Relaxed structures: amorphous As47Ge11.5Se36.5S5

A learned potential made each cell by melting and quenching, and set its density. DFT then relaxed only the atoms.

A cell of the glass (As38Ge9S4Se29), relaxed in r2SCAN-D3:
80
Lattice="13.2719 0 0 0 13.2719 0 0 0 13.2719" pbc="T T T"
Se 10.563 5.503 0.032
As 7.047 12.498 0.035
Se 7.287 3.624 0.506
Se 4.204 11.33 0.605
As 7.908 10.276 0.75
As 12.363 1.258 0.931
As 2.806 8.35 0.984
As 0.518 3.223 1.299
As 1.024 13.086 1.297
As 13.241 10.907 1.414
As 1.11 6.687 1.592
Se 4.565 5.302 2.252
As 9.693 11.053 2.352
Se 8.917 13.223 3.043
S 8.739 7.405 3.109
As 11.172 0.772 3.245
As 2.358 5.256 3.217
Se 13.18 7.993 3.222
Se 5.263 8.877 3.209
As 1.341 9.98 3.242
As 12.936 3.911 3.534
Se 10.668 3.036 3.711
As 3.283 12.867 3.773
As 3.076 2.113 3.932
Se 6.937 3.048 4.002
Ge 9.192 9.383 4.148
Se 5.653 12.629 4.247
Ge 6.797 7.334 4.261
Ge 5.68 5.053 4.355
Se 0.738 2.006 4.587
Ge 5.39 10.4 5.028
Se 0.376 11.191 5.09
Se 2.543 6.553 5.211
As 10.87 6.585 5.364
Se 11.146 9.021 5.469
As 7.384 9.12 5.896
As 7.319 1.716 5.987
As 2.321 12.275 6.029
As 3.357 2.744 6.339
As 4.14 5.128 6.272
Se 11.663 0.343 6.551
Se 3.677 10.385 6.645
Se 12.493 5.775 6.939
As 9.002 6.326 7.073
Se 5.391 2.011 7.391
Se 8.826 2.99 7.393
As 9.911 12.421 7.686
As 8.799 8.64 7.827
As 10.458 1.486 8.291
As 10.82 5.635 8.683
As 5.956 5.556 8.941
Se 5.067 7.945 8.906
Se 1.841 1.638 9.256
Se 1.437 8.331 9.27
Se 7.349 11.15 9.505
Se 11.186 11.448 9.517
As 2.883 12.78 9.551
S 11.095 7.666 9.668
Ge 7.33 8.536 9.99
Se 4.509 4.478 10.395
Se 8.061 5.093 10.511
As 3.396 8.786 10.604
Ge 13.056 7.395 10.72
As 4.864 0.234 10.816
Ge 9.273 11.435 10.91
Se 0.535 5.161 11.005
As 1.245 1.976 11.605
As 5.628 11.299 11.624
As 11.981 1.927 11.815
As 1.552 12.838 11.959
Se 8.938 0.14 12.117
Ge 6.25 5.051 12.057
As 3.499 6.964 12.321
S 9.408 9.761 12.405
As 9.207 3.664 12.464
S 12.671 8.481 12.612
Ge 12.425 4.2 12.742
Se 5.822 7.377 12.704
As 1.269 9.754 12.902
As 3.609 0.257 13.061

A cell of the glass (As38Ge9S4Se30), relaxed in r2SCAN-D3:
81
Lattice="13.3342 0 0 0 13.3342 0 0 0 13.3342" pbc="T T T"
Se 2.358 4.526 0.045
As 5.857 8.346 0.117
S 12.64 13.298 0.265
S 10.22 2.949 0.471
As 7.634 6.572 0.459
As 5.791 4.956 1.087
Ge 2.397 6.615 1.141
As 11.936 7.45 1.187
Se 3.973 11.951 1.153
Se 7.37 0.316 1.498
As 4.951 0.656 1.972
Se 1.829 1.368 2.385
Se 4.442 6.469 2.439
As 0.924 10.9 2.545
Se 0.553 6.973 2.588
As 10.431 2.375 2.667
Se 10.488 4.815 2.868
Se 9.348 10.095 2.937
As 3.409 10.489 3.015
As 6.983 10.491 3.175
As 8.035 1.805 3.256
As 10.402 12.228 3.272
As 7.603 6.829 3.626
As 1.222 3.301 3.714
Ge 1.368 12.915 3.89
As 5.079 0.335 4.448
Se 13.145 9.796 4.375
Se 3.263 3.914 4.782
Se 6.334 5.158 4.798
As 9.68 6.072 4.781
As 8.941 0.147 4.851
As 7.23 8.856 5.044
As 3.387 12.012 4.978
As 6.895 12.1 5.091
As 11.638 11.422 5.262
Se 12.941 0.104 5.434
Se 4.902 8.564 5.487
As 1.8 2.451 5.945
As 8.27 4.403 5.976
As 13.133 5.556 6.026
Se 1.792 6.847 6.101
Se 5.93 2.155 7.38
Se 0.301 3.664 7.401
As 11.583 6.937 7.605
Ge 5.204 8.189 7.806
As 7.815 5.538 8.287
Se 5.403 5.839 8.326
Ge 1.659 7.419 8.385
S 12.968 8.481 8.398
Se 7.142 9.441 8.351
Se 9.599 1.943 8.685
Se 3.248 9.199 8.735
As 2.442 12.86 8.773
Ge 7.512 3.137 8.881
S 10.112 11.711 9.061
Se 11.211 5.136 9.225
Ge 4.973 1.325 9.403
Se 4.735 12.315 9.404
As 8.593 13.314 9.599
As 2.599 1.933 9.729
Se 1.843 5.806 9.984
As 9.967 8.572 10.256
As 7.495 8.296 10.426
Se 1.024 11.807 10.407
Se 12.516 1.991 10.766
Se 6.569 2.26 10.922
As 11.06 11.709 11.141
Ge 10.482 6.365 11.188
As 0.467 7.886 11.564
As 4.37 7.361 11.669
Ge 0.637 0.374 11.791
Se 8.406 5.259 11.814
Se 6.871 9.985 11.997
Se 9.322 13.236 12.037
Se 2.771 1.357 12.056
As 4.444 4.95 12.308
As 10.277 9.725 12.415
Ge 11.219 1.373 12.622
As 12.534 5.958 12.607
As 2.516 8.419 12.899
As 12.585 9.463 13.246

A cell of the glass (As38Ge10S4Se30), relaxed in r2SCAN-D3:
82
Lattice="13.3844 0 0 0 13.3844 0 0 0 13.3844" pbc="T T T"
Se 2.091 2.464 0.386
Se 9.497 7.783 0.351
As 3.556 11.6 0.586
Se 11.682 1.495 0.696
Se 5.72 12.648 0.794
Ge 1.502 13.357 0.796
As 5.149 1.57 1.021
Ge 5.187 7.208 0.953
As 13.349 7.069 1.116
As 7.584 2.149 1.181
Ge 13.377 3.143 1.166
As 7.727 4.587 1.53
As 5.328 5.027 2.052
As 10.859 10.846 2.128
Se 1.921 6.358 2.373
As 13.247 10.241 2.627
As 4.475 8.536 2.873
As 11.899 6.719 3.11
Se 6.679 9.592 3.092
Se 4.094 1.684 3.227
As 11.039 12.923 3.541
Ge 7.859 1.764 3.57
Se 0.041 3.271 3.559
As 0.121 12.455 3.818
Se 10.057 2.611 3.871
As 8.734 4.641 3.89
As 0.462 5.562 4.14
As 5.243 6.464 4.107
S 7.365 13.034 4.138
As 7.504 7.623 4.188
As 10.203 9.702 4.253
As 12.471 8.739 4.457
Se 3.631 11.736 4.467
Ge 5.195 0.118 4.603
Se 6.899 3.488 4.943
As 10.548 11.724 5.708
Se 12.677 0.982 6.219
Se 2.933 8.539 6.21
As 6.759 10.463 6.202
As 12.993 11.957 6.216
Ge 4.232 10.513 6.447
Se 7.229 8.165 6.58
As 2.117 4.063 6.74
Se 5.446 1.214 6.75
As 13.125 4.174 7.522
Se 9.145 1.243 7.962
As 2.303 1.876 7.951
Se 8.021 4.818 8.051
As 3.404 5.4 8.308
Se 3.413 11.739 8.331
As 13.231 1.834 8.393
Se 10.791 8.587 8.391
Se 7.292 11.344 8.401
Ge 5.498 12.879 8.385
As 2.691 7.809 8.526
As 9.912 3.426 8.738
S 4.748 8.305 9.321
As 12.627 9.803 9.504
S 11.666 11.898 9.536
As 5.186 3.197 9.612
As 7.854 6.7 9.551
Se 13.367 5.1 9.714
As 10.267 6.994 10.127
Ge 8.441 0.918 10.186
As 2.866 2.512 10.281
Se 5.914 0.816 10.407
As 2.262 4.906 10.424
Se 9.436 2.866 11.057
Ge 4.516 9.114 11.423
Se 3.41 11.197 11.584
Se 8.815 12.516 11.596
Se 5.458 4.403 11.654
As 7.656 5.466 11.716
As 10.01 8.919 11.66
Se 12.449 8.994 11.745
As 11.287 12.316 11.718
As 12.358 1.179 11.75
Se 0.795 12.955 11.83
Se 6.791 9.59 11.857
S 3.637 7.492 12.697
Ge 7.217 7.553 12.998
Se 12.664 5.081 13.338

A cell of the glass (As38Ge9S4Se29), relaxed in r2SCAN-D3:
80
Lattice="13.2719 0 0 0 13.2719 0 0 0 13.2719" pbc="T T T"
Ge 1.581 6.133 0.196
Se 3.094 4.329 0.437
As 11.563 1.78 0.495
Ge 10.492 11.455 0.482
As 5.887 0.865 0.622
Se 12.77 10.94 0.594
As 2.606 8.365 0.743
As 12.471 8.595 1.008
As 9.799 4.115 1.238
As 4.901 7.528 1.256
As 9.788 0.333 1.433
Ge 6.278 4.436 1.581
Se 12.988 5.577 1.573
As 5.33 11.896 1.588
S 9.3 10.058 1.783
Se 3.063 12.67 1.961
Se 0.096 1.679 2.152
Se 8.194 5.697 2.181
As 4.177 5.399 2.292
As 6.201 2.193 2.638
As 10.826 8.791 2.893
Se 1.767 8.853 2.915
Se 5.414 8.454 3.347
As 4.072 2.353 3.866
Se 5.864 12.247 3.924
S 12.106 10.244 4.096
Ge 12.47 2.4 4.203
As 3.082 7.421 4.334
As 3.67 13.176 4.253
As 7.979 2.718 4.448
Se 11.179 4.405 4.444
Se 11.083 0.672 5.045
Se 6.574 4.552 5.125
Se 8.838 11.119 5.195
Se 1.112 2.818 5.553
As 1.237 6.364 6.034
Ge 10.867 10.175 5.96
Se 7.015 1.362 6.134
As 5.105 2.868 6.103
As 3.304 9.072 6.172
Se 10.286 7.955 6.575
As 10.959 4.121 6.763
As 7.465 10.513 7.009
As 10.44 1.659 7.131
S 3.111 5.537 7.083
Se 1.139 8.481 7.098
As 4.577 7.262 7.286
As 0.053 3.761 7.515
S 4.576 12.368 7.613
Se 11.772 11.256 7.901
As 2.682 0.179 8.126
As 8.755 8.706 8.219
Se 12.388 1.685 8.541
Se 8.11 12.274 8.543
Se 7.043 5.891 9.246
Ge 5.937 12.648 9.383
As 11.15 6.254 9.496
Ge 10.572 9.874 9.491
As 3.873 7.998 9.558
As 5.89 9.373 9.663
As 3.507 1.977 9.759
Se 5.857 1.664 9.889
Se 1.799 12.136 9.956
Se 9.438 3.422 10.502
As 10.641 0.418 10.65
As 8.973 5.798 10.693
As 12.037 8.242 10.687
As 5.842 7.214 10.872
As 12.24 4.649 11.079
Se 1.011 5.987 11.166
Se 5.43 11.191 11.199
Se 0.822 2.081 11.448
Se 9.747 11.47 11.353
As 2.648 0.47 11.543
As 12.613 0.303 12.086
Se 6.363 4.148 12.504
Ge 8.473 3.111 12.665
As 10.62 7.997 12.706
As 8.168 0.695 12.868
Ge 11.272 5.619 13.16

A cell of the glass (As38Ge9S4Se29), relaxed in r2SCAN-D3:
80
Lattice="13.2719 0 0 0 13.2719 0 0 0 13.2719" pbc="T T T"
As 12.225 2.938 0.07
As 6.746 11.096 0.135
S 7.122 5.312 0.347
As 10.452 4.569 0.71
Se 9.477 8.108 0.75
Se 11.932 11.145 0.729
Se 13.021 7.731 0.804
Se 3.68 4.324 1.05
Se 3.232 8.354 0.95
As 5.695 1.075 1.373
As 7.356 7.233 1.548
As 10.992 13.198 1.519
Se 9.212 2.751 1.652
As 3.383 2.017 1.774
Se 0.164 2.837 2.153
As 7.19 3.974 2.171
Se 1.78 12.398 2.258
As 11.191 7.642 2.393
As 1.294 8.589 2.38
S 11.201 5.404 2.679
Ge 13.129 0.51 2.794
As 4.334 7.223 2.791
Se 9.416 11.998 2.932
As 5.72 12.719 3.216
As 8.081 5.875 3.537
Se 1.937 6.612 3.734
Se 5.188 9.187 3.719
As 7.94 0.408 3.915
Se 3.796 2.631 4.06
Ge 2.208 12.528 4.631
As 5.999 5.8 4.846
As 4.373 0.535 5.049
Se 0.248 0.545 5.162
Se 8.426 8.931 5.195
As 0.111 7.35 5.344
As 2.631 10.1 5.259
Ge 6.164 8.137 5.7
As 8.775 3.02 6.119
As 7.869 12.548 6.108
Se 10.273 12.671 6.392
Se 13.019 5.321 6.548
Ge 7.196 4.811 6.74
Se 4.164 10.926 6.896
As 1.384 8.717 7
Se 3.245 7.26 7.138
Ge 8.94 8.443 7.435
As 7.556 1.324 7.547
S 11.209 8.48 7.499
As 10.724 2.709 7.7
S 5.318 4.047 7.757
Ge 5.044 8.826 7.949
Se 2.135 1.316 8.246
As 8.66 6.087 8.273
As 9.768 0.565 8.47
As 0.405 11.408 8.555
Se 8.045 10.289 8.672
As 0.222 6.096 8.778
As 13.216 0.581 8.965
Se 5.941 12.616 9.297
As 11.33 7.231 9.368
Se 10.552 3.705 9.921
As 12.971 3.865 9.862
Ge 5.557 4.584 9.883
As 2.529 10.952 9.855
As 11.873 10.798 10.079
Se 7.23 6.304 10.158
Ge 2.662 0.122 10.251
Se 3.531 5.486 10.75
Se 12.635 8.663 10.813
As 5.005 0.567 10.945
As 8.359 9.585 10.964
As 0.553 0.794 11.386
As 5.823 2.852 11.635
Se 6.116 9.336 11.876
Se 8.56 11.774 11.956
Ge 13.081 11.795 11.99
As 3.412 3.492 12.092
Se 0.129 4.711 12.09
Se 1.835 10.576 12.128
As 4.798 12.635 13.115

A cell of the glass (As38Ge10S4Se30), relaxed in r2SCAN-D3:
82
Lattice="13.3844 0 0 0 13.3844 0 0 0 13.3844" pbc="T T T"
Se 11.457 5.249 0.017
Se 4.476 1.956 0.189
Se 2.28 6.347 0.532
As 6.196 6.189 0.588
As 3.441 9.797 0.865
Se 9.612 2.111 0.958
As 1.964 4.032 1.246
Se 1.626 13.174 1.619
As 8.518 11.341 1.775
As 5.527 10.139 2.096
Ge 10.915 11.854 2.091
As 5.378 12.506 2.14
As 7.605 0.173 2.45
As -0.001 7.021 2.395
As 3.82 7.033 2.415
As 13.207 4.566 2.533
Se 8.779 7.668 2.843
Se 11.867 9.823 3.024
Se 11.49 0.473 3.257
Ge 3.21 13.14 3.368
Se 4.045 4.965 3.611
As 1.731 7.81 3.796
As 6.707 7.701 4.025
S 2.693 11.127 4.235
As 10.087 8.935 4.399
Se 2.404 1.671 4.537
As 13.083 12.53 4.495
Se 0.381 4.22 4.831
Se 8.614 4.534 5.008
Ge 2.192 5.721 4.974
As 6.687 9.894 5.216
Se 11.519 7.29 5.402
As 6.757 5.843 5.782
As 9.418 12.076 5.844
Se 0.723 0.72 5.965
Ge 3.646 11.097 6.231
As 11.784 11.409 6.318
Se 5.197 12.873 6.422
Ge 9.891 5.924 6.463
Se 4.847 9.043 6.501
As 8.495 10.056 6.967
As 4.245 3.803 7.116
Se 2.876 5.764 7.244
Se 7.999 6.854 7.588
As 9.49 0.356 7.671
As 1.851 11.197 7.937
Se 11.286 4.785 7.973
Se 1.711 8.777 8
Se 2.82 2.094 8.124
As 11.873 13.064 8.158
Se 11.181 9.254 8.653
Ge 5.505 12.352 8.739
As 7.358 10.721 9.061
Se 5.377 4.342 9.198
Ge 13.316 8.653 9.587
Se 3.389 11.745 9.7
As 8.947 12.441 9.696
As 9.752 5.111 9.833
Ge 4.259 2.369 9.946
As 11.165 11.335 9.9
Se 6.138 0.84 10.049
S 13.369 6.595 10.465
S 10.055 3.016 10.647
As 4.369 7.41 10.882
As 6.891 7.478 10.863
Se 0.675 10.146 11.259
Ge 11.302 6.451 11.356
As 2.839 1.771 11.851
Se 7.518 5.439 11.98
Se 10.538 8.574 12.184
As 4.82 9.439 12.217
As 1.143 3.574 12.291
As 4.316 5.604 12.548
Se 13.005 1.77 12.741
Ge 11.011 3.058 12.659
S 8.508 11.952 12.966
As 12.62 9.459 13.138
As 6.822 8.513 13.194
As 4.958 12.997 13.19
As 2.671 11.955 13.262
As 7.859 0.736 13.361
Se 12.06 11.773 13.368
